Relaxed structures from a DFT study of Cu(hfac)2 adsorbed on Al-terminated θ-CuAl2(001) precovered with 3.8 CH3 per nm²

They can include metastable forms and reference structures, such as a clean host or a free molecule. Learned potentials proposed many of the starting structures, and made any amorphous part.

A slab (Al80C17Cu31F12H23O4), relaxed in rev-vdW-DF2 with the first 60 atoms held:
167
Lattice="13.5152 0 0 0 13.5152 0 0 0 25" pbc="T T F"
Al 2.275 0.068 6
Al 5.474 0.428 6
Al 13.447 2.275 6
Al 3.131 2.635 6
Al 7.681 2.771 6
Al 10.88 3.131 6
Al 5.338 4.978 6
Al 8.537 5.338 6
Al 13.087 5.474 6
Al 2.771 5.834 6
Al 10.744 7.681 6
Al 0.428 8.041 6
Al 4.978 8.177 6
Al 8.177 8.537 6
Al 2.635 10.384 6
Al 5.834 10.744 6
Al 10.384 10.88 6
Al 0.068 11.24 6
Al 8.041 13.087 6
Al 11.24 13.447 6
Cu 0 0 7.218
Cu 9.461 1.352 7.218
Cu 5.406 2.703 7.218
Cu 1.352 4.055 7.218
Cu 10.812 5.406 7.218
Cu 6.758 6.758 7.218
Cu 2.703 8.109 7.218
Cu 12.164 9.461 7.218
Cu 8.109 10.812 7.218
Cu 4.055 12.164 7.218
Al 3.987 0.924 8.435
Al 7.186 1.284 8.435
Al 11.736 1.419 8.435
Al 1.419 1.779 8.435
Al 9.393 3.627 8.435
Al 12.591 3.987 8.435
Al 3.627 4.122 8.435
Al 6.826 4.482 8.435
Al 1.284 6.33 8.435
Al 4.482 6.69 8.435
Al 9.033 6.826 8.435
Al 12.232 7.186 8.435
Al 6.69 9.033 8.435
Al 9.889 9.393 8.435
Al 0.924 9.529 8.435
Al 4.122 9.889 8.435
Al 12.096 11.736 8.435
Al 1.779 12.096 8.435
Al 6.33 12.232 8.435
Al 9.529 12.591 8.435
Cu 0 0 9.653
Cu 9.461 1.352 9.653
Cu 5.406 2.703 9.653
Cu 1.352 4.055 9.653
Cu 10.812 5.406 9.653
Cu 6.758 6.758 9.653
Cu 2.703 8.109 9.653
Cu 12.164 9.461 9.653
Cu 8.109 10.812 9.653
Cu 4.055 12.164 9.653
Al 13.135 5.598 10.646
Al 5.249 5.019 10.686
Al 5.475 0.412 10.773
Al 13.377 2.331 10.799
Al 3.153 2.589 10.845
Al 8.523 5.317 10.831
Al 8.199 8.526 10.82
Al 2.654 10.364 10.817
Al 10.387 10.852 10.837
Al 0.148 11.208 10.771
Al 8.015 13.074 10.756
Al 11.235 13.448 10.834
Al 2.317 0.027 10.929
Al 7.708 2.775 10.858
Al 10.866 3.158 10.891
Al 2.725 5.866 10.865
Al 10.714 7.693 10.853
Al 0.482 8.126 10.87
Al 4.938 8.146 10.881
Al 5.844 10.756 10.878
Cu 0.03 0.068 12.078
Cu 5.432 2.659 12.098
Cu 1.411 4.06 12.097
Cu 10.759 5.426 12.106
Cu 6.709 6.744 12.077
Cu 12.158 9.432 12.116
Cu 9.526 1.453 12.208
Cu 2.681 8.029 12.224
Cu 8.144 10.799 12.165
Cu 4.083 12.148 12.183
Al 3.815 4.367 12.926
Al 6.859 4.469 12.928
Al 12.503 7.047 12.873
Al 7.197 0.957 12.952
Al 1.549 1.814 13.006
Al 12.698 4.187 12.986
Al 6.59 9.049 12.978
Al 12.203 11.729 13.014
Al 9.614 12.637 13.002
Al 9.008 6.916 13.052
Al 4.097 9.841 13.105
Al 1.82 11.783 13.175
Al 4.565 0.733 13.405
Al 11.768 1.312 13.361
Al 9.579 3.672 13.455
Al 0.773 9.13 13.533
Al 1.562 6.127 13.58
Al 4.642 6.905 13.574
Al 10.16 10.04 13.58
Al 6.275 11.894 13.6
O 12.095 2.993 14.282
Cu 0.179 13.322 14.456
O 2.08 1.423 14.648
C 7.732 3.964 14.772
O 11.703 0.463 14.999
C 8.739 7.278 14.992
O 1.727 12.063 15.007
C 3.4 1.125 15.111
H 7.8 2.906 15.081
C 10.9 3.357 15.09
H 6.713 4.261 15.11
H 8.362 8.291 15.196
F 3.827 3.501 15.315
H 7.944 6.588 15.312
H 8.384 4.577 15.41
F 11.791 5.596 15.366
C 1.604 5.726 15.536
C 4.931 7.133 15.544
C 0.415 8.992 15.492
C 10.432 9.838 15.54
H 9.623 7.117 15.621
C 6.487 11.542 15.556
H 1.403 4.652 15.678
H 13.107 8.293 15.698
H 7.489 11.121 15.73
H 5.844 7.702 15.775
H 10.862 8.858 15.785
H 0.128 9.981 15.878
H 11.154 10.606 15.854
C 2.711 12.334 15.912
C 10.929 0.992 15.979
C 3.887 2.288 15.969
C 10.491 2.26 16.005
C 11.321 4.493 16.024
H 2.564 5.955 16.017
H 5.017 6.142 16.023
H 4.086 7.656 16.017
H 1.301 8.653 16.044
H 5.749 10.834 15.958
C 3.476 13.436 15.97
H 0.818 6.292 16.054
H 9.516 9.977 16.131
H 6.422 12.479 16.133
F 5.189 2.122 16.337
F 3.285 10.059 16.271
F 9.511 12.667 16.436
H 4.243 13.447 16.744
H 9.815 2.547 16.811
F 10.266 4.909 16.774
F 12.306 4.133 16.88
C 2.907 11.22 16.91
C 10.458 13.492 16.986
F 3.169 2.461 17.1
F 11.476 12.699 17.399
F 1.767 10.94 17.581
F 3.863 11.486 17.823
F 9.897 0.541 18.076

A slab (Al80C17Cu31F12H23O4), relaxed in rev-vdW-DF2 with the first 60 atoms held:
167
Lattice="13.5152 0 0 0 13.5152 0 0 0 25" pbc="T T F"
Al 2.275 0.068 6
Al 5.474 0.428 6
Al 13.447 2.275 6
Al 3.131 2.635 6
Al 7.681 2.771 6
Al 10.88 3.131 6
Al 5.338 4.978 6
Al 8.537 5.338 6
Al 13.087 5.474 6
Al 2.771 5.834 6
Al 10.744 7.681 6
Al 0.428 8.041 6
Al 4.978 8.177 6
Al 8.177 8.537 6
Al 2.635 10.384 6
Al 5.834 10.744 6
Al 10.384 10.88 6
Al 0.068 11.24 6
Al 8.041 13.087 6
Al 11.24 13.447 6
Cu 0 0 7.218
Cu 9.461 1.352 7.218
Cu 5.406 2.703 7.218
Cu 1.352 4.055 7.218
Cu 10.812 5.406 7.218
Cu 6.758 6.758 7.218
Cu 2.703 8.109 7.218
Cu 12.164 9.461 7.218
Cu 8.109 10.812 7.218
Cu 4.055 12.164 7.218
Al 3.987 0.924 8.435
Al 7.186 1.284 8.435
Al 11.736 1.419 8.435
Al 1.419 1.779 8.435
Al 9.393 3.627 8.435
Al 12.591 3.987 8.435
Al 3.627 4.122 8.435
Al 6.826 4.482 8.435
Al 1.284 6.33 8.435
Al 4.482 6.69 8.435
Al 9.033 6.826 8.435
Al 12.232 7.186 8.435
Al 6.69 9.033 8.435
Al 9.889 9.393 8.435
Al 0.924 9.529 8.435
Al 4.122 9.889 8.435
Al 12.096 11.736 8.435
Al 1.779 12.096 8.435
Al 6.33 12.232 8.435
Al 9.529 12.591 8.435
Cu 0 0 9.653
Cu 9.461 1.352 9.653
Cu 5.406 2.703 9.653
Cu 1.352 4.055 9.653
Cu 10.812 5.406 9.653
Cu 6.758 6.758 9.653
Cu 2.703 8.109 9.653
Cu 12.164 9.461 9.653
Cu 8.109 10.812 9.653
Cu 4.055 12.164 9.653
Al 5.272 5.006 10.726
Al 13.131 5.584 10.665
Al 13.35 2.332 10.777
Al 7.705 2.766 10.805
Al 8.524 5.324 10.793
Al 8.221 8.507 10.815
Al 2.647 10.369 10.802
Al 5.846 10.738 10.83
Al 10.378 10.826 10.824
Al 0.137 11.199 10.77
Al 11.236 13.426 10.819
Al 5.518 0.419 10.85
Al 3.157 2.611 10.892
Al 10.839 3.163 10.909
Al 2.736 5.867 10.854
Al 10.707 7.68 10.871
Al 0.475 8.113 10.871
Al 4.931 8.122 10.889
Al 8.008 13.114 10.886
Al 2.322 0.031 10.957
Cu 0.01 0.031 12.056
Cu 5.438 2.685 12.122
Cu 1.387 4.091 12.094
Cu 10.737 5.427 12.122
Cu 6.717 6.718 12.087
Cu 12.155 9.413 12.1
Cu 8.135 10.785 12.149
Cu 9.53 1.398 12.18
Cu 2.663 8.043 12.216
Cu 4.117 12.17 12.195
Al 12.464 7.045 12.89
Al 1.406 1.85 12.993
Al 12.662 4.161 12.984
Al 3.786 4.389 12.96
Al 6.931 4.43 12.989
Al 6.62 8.979 12.959
Al 9.674 12.583 12.99
Al 4.095 9.817 13.074
Al 12.242 11.674 13.058
Al 1.827 11.754 13.152
Al 4.219 0.888 13.266
Al 11.766 1.281 13.343
Al 7.36 1.662 13.363
Al 8.83 6.422 13.373
Al 9.541 3.623 13.486
Al 0.74 9.127 13.534
Al 10.138 9.965 13.511
Al 1.531 6.158 13.566
Al 4.601 6.887 13.581
Al 6.175 11.613 13.554
O 12.085 2.956 14.278
Cu 0.222 13.282 14.445
O 1.781 1.37 14.673
O 11.782 0.415 14.972
O 1.769 11.988 14.992
C 3.151 1.192 15.097
C 10.89 3.278 15.116
F 3.43 3.592 15.208
C 7.295 1.241 15.303
C 8.568 6.911 15.28
F 11.687 5.555 15.381
H 8.105 7.904 15.382
C 1.497 5.816 15.533
C 4.871 7.192 15.541
C 0.402 9.079 15.5
C 10.294 9.594 15.451
C 6.533 11.575 15.513
H 8.131 0.588 15.587
H 6.364 0.772 15.639
H 10.683 8.587 15.646
H 1.182 4.774 15.698
H 7.856 6.175 15.687
H 13.1 8.385 15.747
H 7.588 11.805 15.718
H 7.399 2.194 15.848
H 5.717 7.856 15.773
H 0.114 10.084 15.842
C 3.495 2.413 15.94
H 9.472 6.891 15.896
H 11.021 10.316 15.851
H 6.334 10.549 15.864
C 2.721 12.344 15.893
C 3.36 0.009 15.96
C 11.063 0.92 16.006
C 10.57 2.166 16.05
C 11.289 4.425 16.046
H 2.468 5.954 16.026
H 5.065 6.219 16.025
H 0.765 6.473 16.02
H 3.971 7.624 16.002
H 9.349 9.723 15.997
H 1.297 8.774 16.058
H 5.91 12.253 16.107
F 3.443 10.112 16.242
F 4.746 2.37 16.449
F 9.874 12.473 16.615
H 4.107 0.111 16.747
F 10.244 4.776 16.833
H 9.929 2.43 16.891
F 12.323 4.104 16.861
C 3.019 11.248 16.889
F 2.642 2.593 16.97
C 10.763 13.413 17.069
F 11.886 12.736 17.422
F 1.921 10.905 17.601
F 3.987 11.581 17.769
F 10.229 0.438 18.182

A slab (Al80C17Cu31F12H23O4), relaxed in rev-vdW-DF2 with the first 60 atoms held:
167
Lattice="13.5152 0 0 0 13.5152 0 0 0 25" pbc="T T F"
Al 2.275 0.068 6
Al 5.474 0.428 6
Al 13.447 2.275 6
Al 3.131 2.635 6
Al 7.681 2.771 6
Al 10.88 3.131 6
Al 5.338 4.978 6
Al 8.537 5.338 6
Al 13.087 5.474 6
Al 2.771 5.834 6
Al 10.744 7.681 6
Al 0.428 8.041 6
Al 4.978 8.177 6
Al 8.177 8.537 6
Al 2.635 10.384 6
Al 5.834 10.744 6
Al 10.384 10.88 6
Al 0.068 11.24 6
Al 8.041 13.087 6
Al 11.24 13.447 6
Cu 0 0 7.218
Cu 9.461 1.352 7.218
Cu 5.406 2.703 7.218
Cu 1.352 4.055 7.218
Cu 10.812 5.406 7.218
Cu 6.758 6.758 7.218
Cu 2.703 8.109 7.218
Cu 12.164 9.461 7.218
Cu 8.109 10.812 7.218
Cu 4.055 12.164 7.218
Al 3.987 0.924 8.435
Al 7.186 1.284 8.435
Al 11.736 1.419 8.435
Al 1.419 1.779 8.435
Al 9.393 3.627 8.435
Al 12.591 3.987 8.435
Al 3.627 4.122 8.435
Al 6.826 4.482 8.435
Al 1.284 6.33 8.435
Al 4.482 6.69 8.435
Al 9.033 6.826 8.435
Al 12.232 7.186 8.435
Al 6.69 9.033 8.435
Al 9.889 9.393 8.435
Al 0.924 9.529 8.435
Al 4.122 9.889 8.435
Al 12.096 11.736 8.435
Al 1.779 12.096 8.435
Al 6.33 12.232 8.435
Al 9.529 12.591 8.435
Cu 0 0 9.653
Cu 9.461 1.352 9.653
Cu 5.406 2.703 9.653
Cu 1.352 4.055 9.653
Cu 10.812 5.406 9.653
Cu 6.758 6.758 9.653
Cu 2.703 8.109 9.653
Cu 12.164 9.461 9.653
Cu 8.109 10.812 9.653
Cu 4.055 12.164 9.653
Al 13.148 5.592 10.643
Al 5.507 0.429 10.783
Al 13.371 2.325 10.789
Al 5.349 5.006 10.794
Al 2.786 5.858 10.837
Al 10.668 7.714 10.76
Al 5.844 10.691 10.796
Al 0.148 11.2 10.782
Al 11.243 13.41 10.832
Al 2.317 0.057 10.883
Al 3.178 2.612 10.865
Al 10.863 3.145 10.867
Al 8.487 5.315 10.901
Al 0.49 8.101 10.856
Al 4.953 8.123 10.883
Al 8.111 8.58 10.858
Al 2.675 10.342 10.853
Al 10.384 10.823 10.873
Al 8.047 13.119 10.854
Al 7.707 2.754 10.991
Cu 0.022 0.019 12.067
Cu 1.409 4.073 12.094
Cu 10.75 5.418 12.088
Cu 6.746 6.835 12.145
Cu 12.168 9.411 12.095
Cu 4.072 12.164 12.125
Cu 9.541 1.368 12.204
Cu 5.473 2.693 12.161
Cu 2.701 8.061 12.226
Cu 8.154 10.784 12.155
Al 3.777 4.375 12.946
Al 12.443 7.048 12.852
Al 1.512 1.802 12.954
Al 12.691 4.199 12.975
Al 9.125 7.109 12.976
Al 4.373 9.826 13.012
Al 6.406 12.315 13.006
Al 9.662 12.536 13.048
Al 12.182 11.655 13.07
Al 1.854 11.784 13.107
Al 6.716 4.598 13.237
Al 4.521 0.782 13.381
Al 11.797 1.298 13.356
Al 9.649 3.583 13.379
Al 7.334 1.393 13.516
Al 0.736 9.046 13.525
Al 1.536 6.152 13.566
Al 4.631 6.962 13.578
Al 6.993 9.018 13.567
Al 10.073 9.649 13.572
O 12.093 3.023 14.276
Cu 0.237 13.227 14.447
O 1.962 1.276 14.586
O 1.83 11.929 14.946
O 11.875 0.494 15.008
C 3.297 1.107 15.084
C 10.897 3.334 15.111
C 7.227 4.679 15.176
F 3.506 3.507 15.269
F 11.591 5.659 15.29
H 7.419 5.731 15.436
C 7.53 1.22 15.498
H 8.092 4.093 15.512
C 1.429 5.755 15.519
C 0.49 9.035 15.501
C 7.119 9.356 15.536
C 10.489 9.664 15.524
C 4.728 6.958 15.575
H 8.305 0.457 15.674
H 1.228 4.681 15.653
H 7.566 10.352 15.685
H 6.361 4.321 15.757
H 13.146 8.404 15.769
H 10.633 8.618 15.845
H 11.411 10.217 15.754
C 2.834 12.241 15.815
H 6.592 0.827 15.916
H 4.493 5.944 15.932
H 5.729 7.217 15.942
H 0.301 10.052 15.87
C 3.493 13.409 15.903
C 3.583 2.313 15.97
C 11.213 4.548 15.992
H 0.594 6.314 15.962
H 4.007 7.656 16.022
H 1.381 8.645 16.009
H 6.108 9.377 15.966
F 3.493 9.976 16.021
C 11.182 1.01 16.053
H 7.801 2.118 16.068
C 10.648 2.24 16.084
H 2.338 6.002 16.08
H 7.722 8.625 16.095
H 9.679 10.094 16.124
F 4.819 2.284 16.518
F 10.118 4.9 16.709
C 3.187 11.106 16.743
H 4.284 13.465 16.652
F 10.121 12.524 16.757
H 10.036 2.502 16.947
F 12.217 4.313 16.87
F 2.694 2.439 16.979
C 10.965 0.008 17.157
F 4.261 11.372 17.517
F 12.135 12.924 17.501
F 2.163 10.777 17.562
F 10.433 0.558 18.267

A slab (Al80C7Cu30H21), relaxed in rev-vdW-DF2 with the first 60 atoms held:
138
Lattice="13.5152 0 0 0 13.5152 0 0 0 25" pbc="T T F"
Al 2.275 0.068 6
Al 5.474 0.428 6
Al 13.447 2.275 6
Al 3.131 2.635 6
Al 7.681 2.771 6
Al 10.88 3.131 6
Al 5.338 4.978 6
Al 8.537 5.338 6
Al 13.087 5.474 6
Al 2.771 5.834 6
Al 10.744 7.681 6
Al 0.428 8.041 6
Al 4.978 8.177 6
Al 8.177 8.537 6
Al 2.635 10.384 6
Al 5.834 10.744 6
Al 10.384 10.88 6
Al 0.068 11.24 6
Al 8.041 13.087 6
Al 11.24 13.447 6
Cu 0 0 7.218
Cu 9.461 1.352 7.218
Cu 5.406 2.703 7.218
Cu 1.352 4.055 7.218
Cu 10.812 5.406 7.218
Cu 6.758 6.758 7.218
Cu 2.703 8.109 7.218
Cu 12.164 9.461 7.218
Cu 8.109 10.812 7.218
Cu 4.055 12.164 7.218
Al 3.987 0.924 8.435
Al 7.186 1.284 8.435
Al 11.736 1.419 8.435
Al 1.419 1.779 8.435
Al 9.393 3.627 8.435
Al 12.591 3.987 8.435
Al 3.627 4.122 8.435
Al 6.826 4.482 8.435
Al 1.284 6.33 8.435
Al 4.482 6.69 8.435
Al 9.033 6.826 8.435
Al 12.232 7.186 8.435
Al 6.69 9.033 8.435
Al 9.889 9.393 8.435
Al 0.924 9.529 8.435
Al 4.122 9.889 8.435
Al 12.096 11.736 8.435
Al 1.779 12.096 8.435
Al 6.33 12.232 8.435
Al 9.529 12.591 8.435
Cu 0 0 9.653
Cu 9.461 1.352 9.653
Cu 5.406 2.703 9.653
Cu 1.352 4.055 9.653
Cu 10.812 5.406 9.653
Cu 6.758 6.758 9.653
Cu 2.703 8.109 9.653
Cu 12.164 9.461 9.653
Cu 8.109 10.812 9.653
Cu 4.055 12.164 9.653
Al 5.25 5.02 10.715
Al 13.454 2.289 10.806
Al 3.133 2.634 10.83
Al 7.671 2.768 10.807
Al 10.923 3.125 10.781
Al 8.527 5.34 10.8
Al 13.122 5.541 10.76
Al 8.242 8.518 10.827
Al 2.623 10.372 10.773
Al 5.837 10.745 10.817
Al 10.374 10.813 10.85
Al 0.101 11.204 10.756
Al 11.232 13.394 10.787
Al 2.284 0.055 10.851
Al 5.508 0.413 10.88
Al 2.716 5.875 10.885
Al 10.737 7.686 10.905
Al 0.463 8.097 10.908
Al 4.939 8.149 10.89
Al 7.986 13.098 10.865
Cu 0.027 0.008 12.116
Cu 9.438 1.357 12.129
Cu 5.405 2.672 12.115
Cu 1.379 4.089 12.114
Cu 10.795 5.433 12.122
Cu 6.75 6.775 12.109
Cu 4.071 12.178 12.14
Cu 2.673 8.055 12.217
Cu 12.176 9.426 12.154
Cu 8.127 10.816 12.151
Al 9.349 3.654 12.991
Al 3.756 4.355 12.968
Al 6.749 4.513 13.008
Al 12.478 7.052 12.993
Al 6.601 9.034 12.976
Al 1.694 11.811 12.99
Al 9.663 12.627 13.018
Al 3.878 0.958 13.074
Al 11.777 1.504 13.057
Al 1.417 1.818 13.114
Al 12.622 4.008 13.071
Al 4.041 9.882 13.077
Al 12.19 11.743 13.057
Al 7.32 1.76 13.434
Al 8.857 6.397 13.404
Al 10.11 9.952 13.503
Al 6.137 11.688 13.483
Al 1.522 6.171 13.573
Al 4.6 6.897 13.568
Al 0.825 9.252 13.575
C 7.215 1.597 15.414
C 8.94 6.584 15.382
C 1.673 5.833 15.543
C 4.878 7.249 15.523
C 10.038 9.713 15.475
C 6.328 11.893 15.454
C 0.631 9.172 15.564
H 9.977 6.641 15.744
H 5.908 7.575 15.736
H 7.301 12.309 15.749
H 8.03 0.986 15.829
H 6.258 1.184 15.759
H 7.311 2.614 15.827
H 2.278 4.94 15.763
H 8.48 5.678 15.809
H 8.387 7.452 15.766
H 10.618 8.848 15.822
H 9.007 9.621 15.846
H 0.658 5.66 15.939
H 4.192 8.021 15.908
H 0.11 8.279 15.937
H 0.064 10.061 15.887
H 10.479 10.618 15.923
H 6.245 10.884 15.889
H 5.534 12.516 15.892
H 1.623 9.217 16.044
H 4.693 6.322 16.09
H 2.105 6.684 16.088
